Relaxed structures: 6H SiC(0001)B on P42/nmc HfO2(101)

8 cells of SiC(0001)B on 3 of HfO2(101), with [11-20] along [10-1]; the film is strained by +1.9% and +0.4% in the plane and −0.2% along its normal. The learned potential PET-MAD placed the film on the substrate, for up to three pairs of terminations. DFT then relaxed up to 6 Å on each side of the interface, with the rest of the substrate held and the rest of the film rigid, and the same atoms of each slab alone.

The strained slab of 6H SiC(0001)B alone (72 C and 72 Si atoms), relaxed in r2SCAN+rVV10:
144
Lattice="0 6.265 0 -10.6927 0 0 0 0 35.84" pbc="T T F"
C -9.558 0.854 6.999
C -4.212 0.924 6.997
C -1.608 2.456 6.989
C -4.212 3.986 6.999
C -9.558 4.056 6.997
C -6.955 5.588 6.989
Si -5.896 0.654 7.513
Si -0.551 1.124 7.512
Si -8.947 2.455 7.51
Si -3.353 2.455 7.534
Si -0.55 3.787 7.512
Si -5.897 4.256 7.512
Si -8.699 5.587 7.534
Si -3.601 5.588 7.51
C -6.042 0.906 9.404
C -0.695 0.872 9.403
C -8.685 2.455 9.405
C -6.042 4.004 9.403
C -0.695 4.038 9.403
C -3.338 5.588 9.406
C -3.361 2.455 9.459
C -8.707 5.587 9.459
Si -9.579 0.871 10.007
Si -4.233 0.906 10.008
Si -6.915 2.455 10.007
Si -1.59 2.455 10.008
Si -9.579 4.038 10.007
Si -4.233 4.004 10.007
Si -6.937 5.587 10.008
Si -1.569 5.588 10.007
C -9.587 0.895 11.908
C -4.24 0.883 11.908
C -6.91 2.455 11.903
C -1.557 2.455 11.908
C -9.587 4.016 11.908
C -4.24 4.027 11.908
C -6.904 5.588 11.908
C -1.563 5.588 11.903
Si -7.795 0.889 12.519
Si -2.448 0.889 12.519
Si -10.468 2.455 12.519
Si -5.121 2.455 12.519
Si -7.795 4.021 12.519
Si -2.448 4.021 12.519
Si -10.468 5.588 12.519
Si -5.121 5.588 12.519
C -7.79 0.888 14.407
C -2.443 0.888 14.407
C -10.463 2.454 14.407
C -5.116 2.454 14.407
C -7.79 4.02 14.407
C -2.443 4.02 14.407
C -10.463 5.587 14.407
C -5.116 5.587 14.407
Si -6.001 0.888 15.031
Si -0.654 0.888 15.031
Si -8.674 2.454 15.031
Si -3.327 2.454 15.031
Si -6.001 4.021 15.031
Si -0.654 4.021 15.031
Si -8.674 5.587 15.031
Si -3.327 5.587 15.031
C -5.996 0.887 16.925
C -0.65 0.887 16.925
C -8.669 2.454 16.925
C -3.323 2.454 16.925
C -5.996 4.02 16.925
C -0.65 4.02 16.925
C -8.669 5.586 16.925
C -3.323 5.586 16.925
Si -7.785 0.887 17.54
Si -2.439 0.887 17.54
Si -10.458 2.454 17.54
Si -5.112 2.454 17.54
Si -7.785 4.02 17.54
Si -2.439 4.02 17.54
Si -10.458 5.586 17.54
Si -5.112 5.586 17.54
C -7.788 0.888 19.429
C -2.442 0.888 19.429
C -10.461 2.454 19.429
C -5.115 2.454 19.429
C -7.788 4.021 19.429
C -2.442 4.021 19.429
C -10.461 5.587 19.429
C -5.115 5.587 19.429
Si -9.576 0.888 20.048
Si -4.23 0.888 20.048
Si -6.903 2.454 20.048
Si -1.557 2.454 20.048
Si -9.576 4.021 20.048
Si -4.23 4.021 20.048
Si -6.903 5.587 20.048
Si -1.557 5.587 20.048
C -9.582 0.889 21.936
C -4.235 0.889 21.936
C -6.908 2.455 21.936
C -1.562 2.455 21.936
C -9.582 4.021 21.936
C -4.235 4.021 21.936
C -6.908 5.588 21.936
C -1.562 5.588 21.936
Si -6.024 0.889 22.561
Si -0.678 0.889 22.561
Si -8.697 2.455 22.561
Si -3.351 2.455 22.561
Si -6.024 4.021 22.561
Si -0.678 4.021 22.561
Si -8.697 5.588 22.561
Si -3.351 5.588 22.561
C -0.683 0.889 24.44
C -6.03 4.021 24.44
C -6.01 0.889 24.471
C -3.367 2.437 24.473
C -8.714 2.472 24.474
C -0.663 4.021 24.471
C -8.713 5.57 24.473
C -3.368 5.604 24.474
Si -9.592 0.889 25.016
Si -6.912 2.461 25.016
Si -1.565 2.451 25.017
Si -4.246 4.021 25.016
Si -6.911 5.583 25.017
Si -1.565 5.594 25.016
Si -4.242 0.89 25.205
Si -9.588 4.022 25.205
C -9.555 0.887 26.892
C -6.92 2.433 26.893
C -1.574 2.479 26.894
C -4.209 4.02 26.892
C -6.92 5.612 26.894
C -1.574 5.565 26.893
Si -7.79 0.89 27.141
Si -2.444 4.023 27.141
C -4.234 0.887 27.355
C -9.581 4.02 27.355
Si -2.25 0.89 27.712
Si -10.569 2.272 27.718
Si -5.224 2.634 27.716
Si -7.596 4.023 27.712
Si -5.223 5.405 27.718
Si -10.571 5.766 27.716
C -0.668 0.884 28.813
C -6.014 4.016 28.813

The interface (72 C, 42 Hf, 84 O and 72 Si atoms), relaxed in r2SCAN+rVV10:
270
Lattice="0 6.265 0 -10.6927 0 0 0 0 56" pbc="T T F"
O -8.926 5.683 6.817
O -5.362 5.683 6.817
O -1.798 5.683 6.817
O -7.128 2.238 7.021
O -3.564 2.238 7.021
O 0 2.238 7.021
Hf -8.917 1.302 7.652
Hf -5.352 1.302 7.652
Hf -1.788 1.302 7.652
Hf -10.681 4.524 7.748
Hf -7.116 4.524 7.748
Hf -3.552 4.524 7.748
O -8.907 3.644 8.333
O -5.343 3.644 8.333
O -1.778 3.644 8.333
O -7.134 0.114 8.577
O -3.57 0.114 8.577
O -0.006 0.114 8.577
O -8.915 1.509 9.719
O -5.35 1.509 9.719
O -1.786 1.509 9.719
O -10.691 4.261 9.982
O -7.126 4.261 9.982
O -3.562 4.261 9.982
Hf -10.692 0.277 10.622
Hf -7.127 0.277 10.622
Hf -3.563 0.277 10.622
Hf -8.911 3.38 10.578
Hf -5.347 3.38 10.578
Hf -1.783 3.38 10.578
O -8.91 5.679 11.205
O -5.346 5.679 11.205
O -1.782 5.679 11.205
O -7.128 2.149 11.472
O -3.564 2.149 11.472
O 0 2.149 11.472
O -8.911 3.565 12.662
O -5.346 3.565 12.662
O -1.782 3.565 12.662
O -7.128 0.022 12.946
O -3.564 0.022 12.946
O 0 0.022 12.946
Hf -7.128 2.3 13.537
Hf -3.564 2.3 13.537
Hf 0 2.3 13.537
Hf -8.911 5.433 13.537
Hf -5.346 5.433 13.537
Hf -1.782 5.433 13.537
O -8.911 1.446 14.128
O -5.346 1.446 14.128
O -1.782 1.446 14.128
O -7.128 4.168 14.412
O -3.564 4.168 14.412
O 0 4.168 14.412
O -8.911 5.593 15.593
O -5.346 5.593 15.593
O -1.782 5.593 15.593
O -7.128 2.05 15.877
O -3.564 2.05 15.877
O 0 2.05 15.877
Hf -8.911 1.196 16.468
Hf -5.346 1.196 16.468
Hf -1.782 1.196 16.468
Hf -7.128 4.328 16.468
Hf -3.564 4.328 16.468
Hf 0 4.328 16.468
O -8.911 3.474 17.059
O -5.346 3.474 17.059
O -1.782 3.474 17.059
O -7.128 6.196 17.343
O -3.564 6.196 17.343
O 0 6.196 17.343
O -8.911 1.356 18.524
O -5.346 1.356 18.524
O -1.782 1.356 18.524
O -7.128 4.077 18.809
O -3.564 4.077 18.809
O 0 4.077 18.809
Hf -7.128 0.091 19.399
Hf -3.564 0.091 19.399
Hf 0 0.091 19.399
Hf -8.911 3.223 19.399
Hf -5.346 3.223 19.399
Hf -1.782 3.223 19.399
O -8.911 5.502 19.99
O -5.346 5.502 19.99
O -1.782 5.502 19.99
O -7.128 1.959 20.274
O -3.564 1.959 20.274
O 0 1.959 20.274
O -8.928 3.427 21.471
O -5.324 3.358 21.454
O -1.796 3.368 21.47
O -7.077 6.087 21.717
O -0.053 6.073 21.71
O -3.564 6.157 21.816
Hf -7.189 2.134 22.339
Hf -10.629 2.165 22.33
Hf -5.35 5.205 22.311
Hf -1.779 5.222 22.341
Hf -3.561 2.077 22.375
Hf -8.91 5.332 22.351
O -8.922 1.176 22.606
O -5.411 1.335 23.039
O -1.694 1.317 23.038
O -7.113 4.021 23.188
O -3.583 3.95 23.208
O -0.025 4.055 23.228
O -5.334 5.408 24.357
O -1.899 5.399 24.399
O -8.849 5.461 24.436
O -7.391 1.89 24.646
O -3.545 1.806 24.655
O -10.434 1.945 24.672
Hf -5.487 1.085 25.166
Hf -1.593 1.098 25.162
Hf -3.564 4.066 25.22
Hf -0.07 4.212 25.246
Hf -7.052 4.269 25.203
Hf -8.869 0.848 25.742
O -5.391 3.188 25.678
O -1.754 3.198 25.764
O -0.069 6.097 25.976
O -8.889 3.453 26.146
O -7.038 6.12 26.102
O -3.688 6.034 26.172
Si -3.567 0.013 27.806
Si -8.898 3.307 27.829
C -2.693 1.519 28.627
C -8.076 1.746 28.57
C -5.211 0.092 28.71
C -10.564 3.252 28.666
C -8.037 4.694 28.712
C -2.7 4.868 28.7
C -10.641 0.106 28.82
C -5.298 3.216 28.792
Si -7.088 0.077 29.111
Si -1.768 3.217 29.099
Si -1.66 0.079 29.407
Si -9.828 1.592 29.402
Si -4.47 1.726 29.402
Si -6.989 3.224 29.396
Si -4.477 4.692 29.437
Si -9.82 4.893 29.443
C -7.112 0.094 31.112
C -1.761 3.213 31.11
C -1.762 0.089 31.276
C -9.774 1.669 31.271
C -4.425 1.653 31.276
C -7.111 3.209 31.265
C -9.786 4.79 31.294
C -4.439 4.785 31.294
Si -5.326 0.092 31.841
Si -7.988 1.647 31.845
Si -2.639 1.66 31.843
Si -10.677 3.223 31.844
Si -7.989 4.792 31.839
Si -2.641 4.778 31.841
Si -10.667 0.098 31.878
Si -5.317 3.214 31.878
C -10.66 0.088 33.742
C -5.313 0.088 33.742
C -7.986 1.655 33.742
C -2.64 1.655 33.742
C -10.66 3.221 33.742
C -5.313 3.221 33.742
C -7.986 4.787 33.742
C -2.64 4.787 33.742
Si -8.871 0.089 34.361
Si -3.525 0.089 34.361
Si -6.198 1.655 34.361
Si -0.852 1.655 34.361
Si -8.871 3.221 34.361
Si -3.525 3.221 34.361
Si -6.198 4.787 34.361
Si -0.852 4.787 34.361
C -8.866 0.087 36.249
C -3.52 0.087 36.249
C -6.193 1.654 36.249
C -0.847 1.654 36.249
C -8.866 3.22 36.249
C -3.52 3.22 36.249
C -6.193 4.786 36.249
C -0.847 4.786 36.249
Si -7.077 0.088 36.873
Si -1.731 0.088 36.873
Si -9.75 1.654 36.873
Si -4.404 1.654 36.873
Si -7.077 3.22 36.873
Si -1.731 3.22 36.873
Si -9.75 4.787 36.873
Si -4.404 4.787 36.873
C -7.073 0.087 38.767
C -1.726 0.087 38.767
C -9.746 1.653 38.767
C -4.399 1.653 38.767
C -7.073 3.22 38.767
C -1.726 3.22 38.767
C -9.746 4.786 38.767
C -4.399 4.786 38.767
Si -8.862 0.087 39.383
Si -3.515 0.087 39.383
Si -6.189 1.653 39.383
Si -0.842 1.653 39.383
Si -8.862 3.22 39.383
Si -3.515 3.22 39.383
Si -6.189 4.786 39.383
Si -0.842 4.786 39.383
C -8.864 0.088 41.271
C -3.518 0.088 41.271
C -6.191 1.654 41.271
C -0.845 1.654 41.271
C -8.864 3.22 41.271
C -3.518 3.22 41.271
C -6.191 4.786 41.271
C -0.845 4.786 41.271
Si -10.653 0.088 41.89
Si -5.306 0.088 41.89
Si -7.979 1.654 41.89
Si -2.633 1.654 41.89
Si -10.653 3.22 41.89
Si -5.306 3.22 41.89
Si -7.979 4.787 41.89
Si -2.633 4.787 41.89
C -10.658 0.089 43.778
C -5.312 0.089 43.778
C -7.985 1.655 43.778
C -2.639 1.655 43.778
C -10.658 3.221 43.778
C -5.312 3.221 43.778
C -7.985 4.787 43.778
C -2.639 4.787 43.778
Si -7.1 0.089 44.403
Si -1.754 0.089 44.403
Si -9.774 1.655 44.403
Si -4.427 1.655 44.403
Si -7.1 3.221 44.403
Si -1.754 3.221 44.403
Si -9.774 4.787 44.403
Si -4.427 4.787 44.403
C -7.108 0.088 46.286
C -1.764 0.089 46.311
C -9.779 1.658 46.31
C -4.431 1.653 46.31
C -7.111 3.221 46.311
C -1.762 3.221 46.286
C -9.778 4.785 46.31
C -4.433 4.79 46.31
Si -10.663 0.089 46.842
Si -5.317 3.222 46.842
Si -5.312 0.09 46.932
Si -2.647 1.649 46.937
Si -7.994 1.661 46.935
Si -10.659 3.222 46.932
Si -7.994 4.781 46.937
Si -2.647 4.793 46.935
C -5.355 0.086 48.817
C -7.958 1.607 48.815
C -2.614 1.697 48.819
C -0.009 3.219 48.817
C -2.612 4.74 48.815
C -7.96 4.83 48.819
C -10.652 0.085 48.856
C -5.306 3.218 48.856
Si -8.816 0.087 49.089
Si -6.215 1.613 49.094
Si -0.869 1.692 49.092
Si -3.47 3.22 49.089
Si -0.869 4.746 49.094
Si -6.216 4.825 49.092

The strained slab of 6H SiC(0001)B alone (72 C and 72 Si atoms), relaxed in r2SCAN+rVV10:
144
Lattice="0 6.265 0 -10.6927 0 0 0 0 34.56" pbc="T T F"
Si -0.867 1.663 6.661
Si -6.213 4.795 6.66
C -0.027 0.197 7.538
C -2.544 1.663 7.54
C -0.027 3.128 7.539
C -5.373 3.33 7.538
C -7.889 4.795 7.54
C -5.373 6.261 7.538
C -7.986 1.663 7.625
C -2.64 4.795 7.625
Si -4.436 1.663 7.915
Si -9.782 4.795 7.915
Si -7.162 0.195 8.231
Si -9.663 1.662 8.236
Si -7.162 3.13 8.231
Si -1.816 3.328 8.231
Si -4.316 4.795 8.236
Si -1.816 6.263 8.231
C -4.441 1.663 9.939
C -9.788 4.795 9.938
C -7.112 0.089 10.106
C -1.765 0.103 10.106
C -9.794 1.663 10.108
C -7.112 3.236 10.106
C -1.765 3.222 10.106
C -4.448 4.795 10.108
Si -10.668 0.089 10.662
Si -5.322 0.104 10.662
Si -7.998 1.663 10.694
Si -2.662 1.663 10.662
Si -10.667 3.237 10.662
Si -5.322 3.222 10.662
Si -8.008 4.795 10.662
Si -2.651 4.795 10.694
C -10.666 0.097 12.564
C -5.32 0.097 12.564
C -7.993 1.663 12.564
C -2.647 1.663 12.564
C -10.666 3.229 12.564
C -5.32 3.229 12.564
C -7.993 4.795 12.564
C -2.647 4.795 12.564
Si -8.877 0.097 13.183
Si -3.531 0.097 13.183
Si -6.204 1.663 13.183
Si -0.858 1.663 13.183
Si -8.877 3.229 13.183
Si -3.531 3.229 13.183
Si -6.204 4.796 13.183
Si -0.858 4.796 13.183
C -8.872 0.096 15.071
C -3.526 0.096 15.071
C -6.199 1.662 15.071
C -0.853 1.662 15.071
C -8.872 3.228 15.071
C -3.526 3.228 15.071
C -6.199 4.795 15.071
C -0.853 4.795 15.071
Si -7.083 0.096 15.695
Si -1.737 0.096 15.695
Si -9.756 1.663 15.695
Si -4.41 1.663 15.695
Si -7.083 3.229 15.695
Si -1.737 3.229 15.695
Si -9.756 4.795 15.695
Si -4.41 4.795 15.695
C -7.079 0.096 17.589
C -1.733 0.096 17.589
C -9.752 1.662 17.589
C -4.406 1.662 17.589
C -7.079 3.228 17.589
C -1.733 3.228 17.589
C -9.752 4.794 17.589
C -4.406 4.794 17.589
Si -8.868 0.096 18.204
Si -3.522 0.096 18.204
Si -6.195 1.662 18.204
Si -0.848 1.662 18.204
Si -8.868 3.228 18.204
Si -3.522 3.228 18.204
Si -6.195 4.794 18.204
Si -0.848 4.794 18.204
C -8.87 0.096 20.093
C -3.524 0.096 20.093
C -6.197 1.662 20.093
C -0.851 1.662 20.093
C -8.87 3.229 20.093
C -3.524 3.229 20.093
C -6.197 4.795 20.093
C -0.851 4.795 20.093
Si -10.659 0.096 20.712
Si -5.313 0.096 20.712
Si -7.986 1.662 20.712
Si -2.639 1.662 20.712
Si -10.659 3.229 20.712
Si -5.313 3.229 20.712
Si -7.986 4.795 20.712
Si -2.639 4.795 20.712
C -10.664 0.097 22.6
C -5.318 0.097 22.6
C -7.991 1.663 22.6
C -2.645 1.663 22.6
C -10.664 3.23 22.6
C -5.318 3.23 22.6
C -7.991 4.796 22.6
C -2.645 4.796 22.6
Si -7.107 0.097 23.225
Si -1.76 0.097 23.225
Si -9.78 1.663 23.225
Si -4.434 1.663 23.225
Si -7.107 3.229 23.225
Si -1.76 3.229 23.225
Si -9.78 4.796 23.225
Si -4.434 4.796 23.225
C -7.114 0.097 25.107
C -1.77 0.097 25.133
C -9.786 1.666 25.131
C -4.438 1.661 25.131
C -7.117 3.229 25.133
C -1.768 3.229 25.107
C -9.784 4.793 25.131
C -4.439 4.799 25.131
Si -10.669 0.097 25.664
Si -5.323 3.23 25.664
Si -5.319 0.098 25.754
Si -8 1.669 25.756
Si -2.654 1.657 25.758
Si -10.665 3.231 25.754
Si -8 4.79 25.758
Si -2.654 4.802 25.756
C -5.361 0.095 27.639
C -7.964 1.616 27.636
C -2.62 1.705 27.641
C -0.015 3.227 27.639
C -2.618 4.748 27.636
C -7.967 4.838 27.641
C -10.659 0.094 27.677
C -5.312 3.226 27.677
Si -8.822 0.096 27.911
Si -6.222 1.622 27.916
Si -0.876 1.701 27.913
Si -3.476 3.228 27.911
Si -6.222 4.833 27.913
Si -0.875 4.754 27.916

The interface (72 C, 42 Hf, 84 O and 72 Si atoms), relaxed in r2SCAN+rVV10:
270
Lattice="0 6.265 0 -10.6927 0 0 0 0 56" pbc="T T F"
O -8.926 5.683 6.583
O -5.362 5.683 6.583
O -1.798 5.683 6.583
O -7.128 2.238 6.786
O -3.564 2.238 6.786
O 0 2.238 6.786
Hf -8.917 1.302 7.417
Hf -5.352 1.302 7.417
Hf -1.788 1.302 7.417
Hf -10.681 4.524 7.513
Hf -7.116 4.524 7.513
Hf -3.552 4.524 7.513
O -8.907 3.644 8.098
O -5.343 3.644 8.098
O -1.778 3.644 8.098
O -7.134 0.114 8.342
O -3.57 0.114 8.342
O -0.006 0.114 8.342
O -8.915 1.509 9.485
O -5.35 1.509 9.485
O -1.786 1.509 9.485
O -10.691 4.261 9.747
O -7.126 4.261 9.747
O -3.562 4.261 9.747
Hf -8.911 3.38 10.343
Hf -5.347 3.38 10.343
Hf -1.783 3.38 10.343
Hf -10.692 0.277 10.387
Hf -7.127 0.277 10.387
Hf -3.563 0.277 10.387
O -8.91 5.679 10.97
O -5.346 5.679 10.97
O -1.782 5.679 10.97
O -7.128 2.149 11.237
O -3.564 2.149 11.237
O 0 2.149 11.237
O -8.911 3.565 12.427
O -5.346 3.565 12.427
O -1.782 3.565 12.427
O -7.128 0.022 12.711
O -3.564 0.022 12.711
O 0 0.022 12.711
Hf -7.128 2.3 13.302
Hf -3.564 2.3 13.302
Hf 0 2.3 13.302
Hf -8.911 5.433 13.302
Hf -5.346 5.433 13.302
Hf -1.782 5.433 13.302
O -8.911 1.446 13.893
O -5.346 1.446 13.893
O -1.782 1.446 13.893
O -7.128 4.168 14.177
O -3.564 4.168 14.177
O 0 4.168 14.177
O -8.911 5.593 15.358
O -5.346 5.593 15.358
O -1.782 5.593 15.358
O -7.128 2.05 15.643
O -3.564 2.05 15.643
O 0 2.05 15.643
Hf -8.911 1.196 16.233
Hf -5.346 1.196 16.233
Hf -1.782 1.196 16.233
Hf -7.128 4.328 16.233
Hf -3.564 4.328 16.233
Hf 0 4.328 16.233
O -8.911 3.474 16.824
O -5.346 3.474 16.824
O -1.782 3.474 16.824
O -7.128 6.196 17.108
O -3.564 6.196 17.108
O 0 6.196 17.108
O -8.911 1.356 18.29
O -5.346 1.356 18.29
O -1.782 1.356 18.29
O -7.128 4.077 18.574
O -3.564 4.077 18.574
O 0 4.077 18.574
Hf -7.128 0.091 19.164
Hf -3.564 0.091 19.164
Hf 0 0.091 19.164
Hf -8.911 3.223 19.164
Hf -5.346 3.223 19.164
Hf -1.782 3.223 19.164
O -8.911 5.502 19.755
O -5.346 5.502 19.755
O -1.782 5.502 19.755
O -7.128 1.959 20.039
O -3.564 1.959 20.039
O 0 1.959 20.039
O -8.896 3.359 21.238
O -5.362 3.362 21.238
O -1.787 3.458 21.245
O -10.591 6.096 21.547
O -3.666 6.097 21.547
O -7.129 6.096 21.593
Hf -7.13 2.047 22.041
Hf -3.535 2.149 22.11
Hf -0.025 2.147 22.111
Hf -1.782 5.354 22.128
O -1.78 1.193 22.232
Hf -8.906 5.186 22.191
Hf -5.351 5.186 22.192
O -8.875 1.339 22.872
O -5.383 1.338 22.869
O -10.665 4.035 23.03
O -3.601 4.038 23.031
O -7.129 3.802 23.068
O -3.329 1.775 24.244
O -8.789 5.387 24.239
O -5.475 5.388 24.249
O -1.787 5.531 24.188
O -0.233 1.777 24.254
Hf -9.146 1.04 24.976
Hf -5.108 1.049 24.968
O -7.127 1.614 25.018
Hf -7.127 3.791 25.104
Hf -3.536 4.297 25.059
Hf -0.031 4.284 25.056
Hf -1.784 1.046 25.387
O -9.099 3.117 25.571
O -5.156 3.119 25.574
O -1.79 3.385 25.661
O -10.628 6.137 25.933
O -3.63 6.154 25.937
O -7.168 5.183 26.523
Si -1.798 1.742 28.065
Si -7.168 5.008 28.136
C -6.323 0.146 29.136
C -3.479 1.799 29.142
C -0.97 3.247 29.114
C -6.333 3.503 29.094
C -8.817 4.953 29.128
C -0.973 0.328 29.189
C -8.926 1.811 29.35
C -3.585 4.929 29.388
Si -5.388 1.817 29.498
Si -0.024 4.933 29.505
Si -2.728 0.2 29.85
Si -10.674 1.803 29.837
Si -8.071 3.346 29.834
Si -2.713 3.391 29.831
Si -8.075 0.289 29.864
Si -5.34 4.942 29.853
C -5.394 1.813 31.552
C -0.034 4.931 31.556
C -8.057 0.236 31.735
C -2.716 0.239 31.739
C -0.04 1.805 31.729
C -8.054 3.381 31.718
C -2.708 3.367 31.724
C -5.39 4.938 31.729
Si -9.854 0.224 32.286
Si -4.518 0.256 32.283
Si -7.164 1.811 32.286
Si -1.827 1.805 32.314
Si -9.848 3.384 32.285
Si -4.509 3.359 32.283
Si -7.174 4.939 32.321
Si -1.807 4.933 32.282
C -9.853 0.242 34.197
C -4.506 0.242 34.197
C -7.179 1.808 34.197
C -1.833 1.808 34.197
C -9.853 3.375 34.197
C -4.506 3.375 34.197
C -7.179 4.941 34.197
C -1.833 4.941 34.197
Si -8.063 0.243 34.813
Si -2.717 0.243 34.813
Si -5.39 1.809 34.813
Si -0.044 1.809 34.813
Si -8.063 3.375 34.813
Si -2.717 3.375 34.813
Si -5.39 4.941 34.813
Si -0.044 4.941 34.813
C -8.061 0.241 36.702
C -2.715 0.241 36.702
C -5.388 1.808 36.702
C -0.041 1.808 36.702
C -8.061 3.374 36.702
C -2.715 3.374 36.702
C -5.388 4.94 36.702
C -0.041 4.94 36.702
Si -6.272 0.242 37.321
Si -0.926 0.242 37.321
Si -8.945 1.808 37.321
Si -3.599 1.808 37.321
Si -6.272 3.374 37.321
Si -0.926 3.374 37.321
Si -8.945 4.941 37.321
Si -3.599 4.941 37.321
C -6.267 0.241 39.209
C -0.921 0.241 39.209
C -8.94 1.807 39.209
C -3.594 1.807 39.209
C -6.267 3.373 39.209
C -0.921 3.373 39.209
C -8.94 4.939 39.209
C -3.594 4.939 39.209
Si -9.825 0.241 39.833
Si -4.478 0.241 39.833
Si -7.151 1.807 39.833
Si -1.805 1.807 39.833
Si -9.825 3.374 39.833
Si -4.478 3.374 39.833
Si -7.151 4.94 39.833
Si -1.805 4.94 39.833
C -9.82 0.24 41.727
C -4.474 0.24 41.727
C -7.147 1.807 41.727
C -1.801 1.807 41.727
C -9.82 3.373 41.727
C -4.474 3.373 41.727
C -7.147 4.939 41.727
C -1.801 4.939 41.727
Si -6.263 0.24 42.343
Si -0.916 0.24 42.343
Si -8.936 1.807 42.343
Si -3.59 1.807 42.343
Si -6.263 3.373 42.343
Si -0.916 3.373 42.343
Si -8.936 4.939 42.343
Si -3.59 4.939 42.343
C -6.265 0.241 44.232
C -0.919 0.241 44.232
C -8.938 1.807 44.232
C -3.592 1.807 44.232
C -6.265 3.373 44.232
C -0.919 3.373 44.232
C -8.938 4.94 44.232
C -3.592 4.94 44.232
Si -8.054 0.241 44.85
Si -2.707 0.241 44.85
Si -5.381 1.807 44.85
Si -0.034 1.807 44.85
Si -8.054 3.373 44.85
Si -2.707 3.373 44.85
Si -5.381 4.94 44.85
Si -0.034 4.94 44.85
C -2.715 0.24 46.734
C -8.061 3.372 46.734
C -8.058 0.24 46.75
C -5.389 1.804 46.751
C -0.043 1.808 46.752
C -2.712 3.373 46.75
C -5.389 4.94 46.752
C -0.043 4.936 46.751
Si -9.85 0.239 47.277
Si -4.504 3.372 47.277
Si -4.471 0.239 47.392
Si -7.192 1.834 47.391
Si -1.847 1.778 47.392
Si -9.817 3.372 47.392
Si -7.193 4.91 47.392
Si -1.846 4.966 47.391
C -4.546 0.241 49.25
C -7.165 1.771 49.249
C -1.82 1.843 49.25
C -9.893 3.373 49.25
C -1.819 4.903 49.249
C -7.166 4.976 49.25
C -9.855 0.24 49.277
C -4.509 3.373 49.277
Si -8.008 0.242 49.481
Si -5.422 1.759 49.487
Si -0.076 1.857 49.485
Si -2.662 3.374 49.481
Si -0.076 4.891 49.487
Si -5.423 4.99 49.485

The strained slab of 6H SiC(0001)B alone (72 C and 72 Si atoms), relaxed in r2SCAN+rVV10:
144
Lattice="0 6.265 0 -10.6927 0 0 0 0 34.56" pbc="T T F"
Si -4.492 0.213 6.692
Si -9.838 3.345 6.692
C -6.169 0.213 7.572
C -3.65 1.679 7.569
C -8.997 1.879 7.569
C -0.822 3.345 7.572
C -8.997 4.811 7.569
C -3.651 5.012 7.569
C -0.916 0.213 7.661
C -6.263 3.345 7.661
Si -8.061 0.212 7.939
Si -2.714 3.345 7.939
Si -2.595 0.213 8.263
Si -0.093 1.682 8.259
Si -5.439 1.876 8.259
Si -7.941 3.345 8.263
Si -5.439 4.814 8.259
Si -0.093 5.008 8.259
C -8.069 0.212 9.965
C -2.722 3.345 9.965
C -2.728 0.212 10.131
C -5.388 1.769 10.13
C -0.042 1.789 10.13
C -8.074 3.345 10.131
C -5.387 4.921 10.13
C -0.042 4.901 10.13
Si -9.843 0.212 10.699
Si -4.508 0.213 10.728
Si -7.188 1.767 10.7
Si -1.841 1.79 10.7
Si -9.854 3.345 10.728
Si -4.497 3.345 10.699
Si -7.187 4.923 10.7
Si -1.841 4.899 10.7
C -9.86 0.213 12.606
C -4.514 0.213 12.606
C -7.187 1.779 12.606
C -1.841 1.779 12.606
C -9.86 3.345 12.606
C -4.514 3.345 12.606
C -7.187 4.911 12.606
C -1.841 4.911 12.606
Si -8.071 0.213 13.222
Si -2.724 0.213 13.222
Si -5.398 1.779 13.222
Si -0.051 1.779 13.222
Si -8.071 3.345 13.222
Si -2.724 3.345 13.222
Si -5.398 4.912 13.222
Si -0.051 4.912 13.222
C -8.068 0.212 15.111
C -2.722 0.212 15.111
C -5.395 1.778 15.111
C -0.049 1.778 15.111
C -8.068 3.344 15.111
C -2.722 3.344 15.111
C -5.395 4.91 15.111
C -0.049 4.91 15.111
Si -6.28 0.212 15.73
Si -0.933 0.212 15.73
Si -8.953 1.778 15.73
Si -3.606 1.778 15.73
Si -6.28 3.345 15.73
Si -0.933 3.345 15.73
Si -8.953 4.911 15.73
Si -3.606 4.911 15.73
C -6.275 0.211 17.618
C -0.928 0.211 17.618
C -8.948 1.777 17.618
C -3.601 1.777 17.618
C -6.275 3.343 17.618
C -0.928 3.343 17.618
C -8.948 4.91 17.618
C -3.601 4.91 17.618
Si -9.832 0.211 18.242
Si -4.486 0.211 18.242
Si -7.159 1.778 18.242
Si -1.812 1.778 18.242
Si -9.832 3.344 18.242
Si -4.486 3.344 18.242
Si -7.159 4.91 18.242
Si -1.812 4.91 18.242
C -9.828 0.211 20.136
C -4.481 0.211 20.136
C -7.154 1.777 20.136
C -1.808 1.777 20.136
C -9.828 3.343 20.136
C -4.481 3.343 20.136
C -7.154 4.91 20.136
C -1.808 4.91 20.136
Si -6.27 0.211 20.751
Si -0.924 0.211 20.751
Si -8.943 1.777 20.751
Si -3.597 1.777 20.751
Si -6.27 3.343 20.751
Si -0.924 3.343 20.751
Si -8.943 4.91 20.751
Si -3.597 4.91 20.751
C -6.273 0.211 22.64
C -0.926 0.211 22.64
C -8.946 1.777 22.64
C -3.6 1.777 22.64
C -6.273 3.344 22.64
C -0.926 3.344 22.64
C -8.946 4.91 22.64
C -3.6 4.91 22.64
Si -8.061 0.211 23.259
Si -2.715 0.211 23.259
Si -5.388 1.778 23.259
Si -0.042 1.778 23.259
Si -8.061 3.344 23.259
Si -2.715 3.344 23.259
Si -5.388 4.91 23.259
Si -0.042 4.91 23.259
C -2.722 0.21 25.143
C -8.068 3.342 25.143
C -8.066 0.211 25.159
C -5.397 1.774 25.16
C -0.051 1.778 25.161
C -2.719 3.343 25.159
C -5.397 4.91 25.161
C -0.05 4.907 25.16
Si -9.857 0.21 25.686
Si -4.511 3.342 25.686
Si -4.478 0.21 25.801
Si -1.855 1.748 25.801
Si -7.199 1.804 25.8
Si -9.824 3.342 25.801
Si -7.201 4.881 25.801
Si -1.853 4.937 25.8
C -9.862 0.211 27.686
C -4.554 0.211 27.658
C -7.173 1.741 27.657
C -1.827 1.813 27.659
C -9.9 3.344 27.658
C -4.516 3.343 27.686
C -7.174 4.946 27.659
C -1.826 4.874 27.657
Si -8.015 0.212 27.89
Si -5.429 1.729 27.896
Si -0.084 1.827 27.894
Si -2.669 3.345 27.89
Si -0.083 4.862 27.896
Si -5.43 4.96 27.894
